Relaxed crystal structures

Zr2Si (I4/mcm), relaxed in r2SCAN:
{"group": "I4/mcm", "cell": {"a": 6.628, "c": 5.298}, "sites": [["Zr", "8h", 0.1575, 0.6575, 0], ["Si", "4a", 0, 0, 0.25]]}

Zr2PtSi2 (Immm), relaxed in r2SCAN:
{"group": "Immm", "cell": {"a": 3.797, "b": 5.392, "c": 8.268}, "sites": [["Zr", "4i", 0, 0, 0.2956], ["Pt", "2b", 0, 0.5, 0.5], ["Si", "4g", 0, 0.2812, 0]]}

Zr2PtSi2 (C2/m), relaxed in r2SCAN:
{"group": "C2/m", "cell": {"a": 10.202, "b": 3.968, "c": 9.568, "beta": 117.95}, "sites": [["Zr", "4i", 0.9889, 0, 0.3163], ["Zr", "4i", 0.1893, 0, 0.102], ["Pt", "4i", 0.7165, 0, 0.3549], ["Si", "4i", 0.3681, 0, 0.436], ["Si", "4i", 0.4739, 0, 0.112]]}

Zr3Ru5Si2 (P4/mbm), relaxed in r2SCAN:
{"group": "P4/mbm", "cell": {"a": 9.818, "c": 3.276}, "sites": [["Zr", "2a", 0, 0, 0], ["Zr", "4g", 0.1733, 0.6733, 0], ["Ru", "2c", 0, 0.5, 0.5], ["Ru", "8j", 0.07, 0.2131, 0.5], ["Si", "4g", 0.3748, 0.8748, 0]]}
